Relaxed structures: R-3m Y2C(10-14) on P4/nmm WO3(001)

2 cells of Y2C(10-14) on 2 of WO3(001), with [20-2-1] along [110]; the film is strained by +3.9% and +1.5% in the plane and −1.9% along its normal. The learned potential PET-MAD placed the film on the substrate, for up to three pairs of terminations. DFT then relaxed up to 6 Å on each side of the interface, with the rest of the substrate held and the rest of the film rigid, and the same atoms of each slab alone.

The interface (10 C, 72 O, 24 W and 20 Y atoms), relaxed in r2SCAN+rVV10:
126
Lattice="5.3025 5.3025 0 -5.3025 5.3025 0 0 0 48" pbc="T T F"
O 0 2.65 7.138
O 0 7.953 7.138
W 0.006 2.653 8.823
W 0.006 7.955 8.823
O -3.957 4.006 9.088
O -1.36 3.998 9.088
O 1.346 4.006 9.088
O 3.942 3.998 9.088
O -3.952 6.601 9.098
O -1.353 6.601 9.1
O 1.351 6.601 9.098
O 3.949 6.601 9.1
W -2.647 5.304 9.514
W 2.656 5.304 9.514
O -0.003 2.655 11.146
O -0.003 7.958 11.146
O -2.65 5.3 11.232
O 2.653 5.3 11.232
W 0 2.651 12.901
W 0 7.954 12.901
O -1.326 1.326 13.157
O 1.326 1.326 13.157
O -3.977 3.977 13.157
O -1.326 3.977 13.157
O 1.326 3.977 13.157
O 3.977 3.977 13.157
O -1.326 6.628 13.157
O 1.326 6.628 13.157
W -2.651 5.303 13.414
W 2.651 5.303 13.414
O 0 2.651 15.068
O 0 7.954 15.068
O -2.651 5.303 15.167
O 2.651 5.303 15.167
W 0 2.651 16.821
W 0 7.954 16.821
O -1.326 1.326 17.078
O 1.326 1.326 17.078
O -3.977 3.977 17.078
O -1.326 3.977 17.078
O 1.326 3.977 17.078
O 3.977 3.977 17.078
O -1.326 6.628 17.078
O 1.326 6.628 17.078
W -2.651 5.303 17.334
W 2.651 5.303 17.334
O 0 2.651 18.988
O 0 7.954 18.988
O -2.651 5.303 19.087
O 2.651 5.303 19.087
W 0 2.651 20.741
W 0 7.954 20.741
O -1.326 1.326 20.998
O 1.326 1.326 20.998
O -3.977 3.977 20.998
O -1.326 3.977 20.998
O 1.326 3.977 20.998
O 3.977 3.977 20.998
O -1.326 6.628 20.998
O 1.326 6.628 20.998
W -2.651 5.303 21.255
W 2.651 5.303 21.255
O 0 2.651 22.909
O 0 7.954 22.909
O -2.651 5.303 23.008
O 2.651 5.303 23.008
W 0 2.651 24.662
W 0 7.954 24.662
O -1.326 1.326 24.918
O 1.326 1.326 24.918
O -3.977 3.977 24.918
O -1.326 3.977 24.918
O 1.326 3.977 24.918
O 3.977 3.977 24.918
O -1.326 6.628 24.918
O 1.326 6.628 24.918
W -2.643 5.302 25.011
W 2.652 5.3 25.15
O -0.043 2.723 26.88
O -2.583 5.28 26.92
O 2.65 5.281 26.919
O -0.058 7.943 26.857
W -0.031 2.601 28.606
W -0.024 7.922 28.641
W -2.673 5.268 28.731
O -4.287 6.314 28.827
O 1.015 6.317 28.824
O 1.582 8.985 28.835
O 3.69 6.892 28.931
O -1.085 9.518 28.892
O 1.529 3.641 28.977
W 2.604 5.263 29.048
O -1.596 6.83 28.993
O -1.112 4.14 29.206
Y 2.602 7.984 30.681
Y -0.014 10.507 30.688
Y -0.002 5.489 30.774
Y -2.681 7.91 30.791
O -2.835 5.303 30.912
C 0.057 7.963 30.944
O 0.094 2.357 30.955
C 2.63 5.33 30.963
Y 0.059 2.714 33.199
C -0.065 5.244 33.238
Y -2.585 5.377 33.25
Y -0.169 7.834 33.233
C 2.586 2.619 33.262
Y 2.446 5.126 33.323
Y 2.485 2.505 35.688
Y -0.167 5.156 35.688
Y 0.1 0.104 35.834
C -0.029 2.631 35.762
Y -2.551 2.755 35.834
C -2.681 5.282 35.762
Y -0.085 2.578 38.233
Y -2.736 5.229 38.233
Y 2.829 5.486 38.249
Y 0.178 8.137 38.249
C 0.036 0.048 38.279
C -2.615 2.699 38.279
C 2.704 5.354 40.624
C 0.053 8.005 40.624
Y 5.224 5.236 40.669
Y 2.573 7.888 40.669
Y 2.951 2.951 40.802
Y 0.3 5.602 40.802

The strained slab of R-3m Y2C(10-14) alone (10 C and 20 Y atoms), relaxed in r2SCAN+rVV10:
30
Lattice="5.3025 5.3025 0 -5.3025 5.3025 0 0 0 23.04" pbc="T T F"
Y 5.054 5.094 6.467
Y 2.403 7.746 6.468
Y 2.751 2.793 6.583
C 2.628 5.32 6.646
Y 0.101 5.444 6.583
C -0.023 7.971 6.646
C 2.615 2.657 8.972
Y 0.073 2.765 9.029
Y 2.492 5.184 9.006
C -0.036 5.308 8.972
Y -2.578 5.417 9.029
Y -0.159 7.836 9.006
Y 2.521 2.568 11.422
Y -0.13 5.219 11.422
C 0.007 2.694 11.496
C -2.644 5.345 11.496
Y 0.136 0.166 11.568
Y -2.515 2.818 11.568
C 0.073 0.111 14.013
Y -0.049 2.641 13.967
C -2.579 2.762 14.013
Y -2.7 5.292 13.967
Y 2.866 5.549 13.983
Y 0.215 8.2 13.983
Y 5.261 5.299 16.403
C 2.74 5.416 16.358
Y 2.609 7.95 16.403
C 0.089 8.068 16.358
Y 2.988 3.014 16.535
Y 0.336 5.665 16.535
